Relaxed surfaces of NdOCl (P4/nmm)

Miller indices refer to the conventional cell with roughly a = 4.0 Å, c = 6.8 Å. A slab's termination, or an adsorbate's site, needn't be the most stable one. Unless it was free, the lattice is the bulk crystal's, which may come from another functional.

A (001) slab (4 Cl, 4 Nd and 4 O atoms), relaxed in r2SCAN:
12
Lattice="4.0507 0 0 0 4.0507 0 0 0 27.3862" pbc="T T F"
Cl 3.038 3.038 7.689
Nd 1.013 1.013 9.116
O 3.038 1.013 10.295
O 1.013 3.038 10.295
Nd 3.038 3.038 11.475
Cl 1.013 1.013 12.821
Cl 3.038 3.038 14.565
Nd 1.013 1.013 15.911
O 3.038 1.013 17.091
O 1.013 3.038 17.091
Nd 3.038 3.038 18.271
Cl 1.013 1.013 19.697
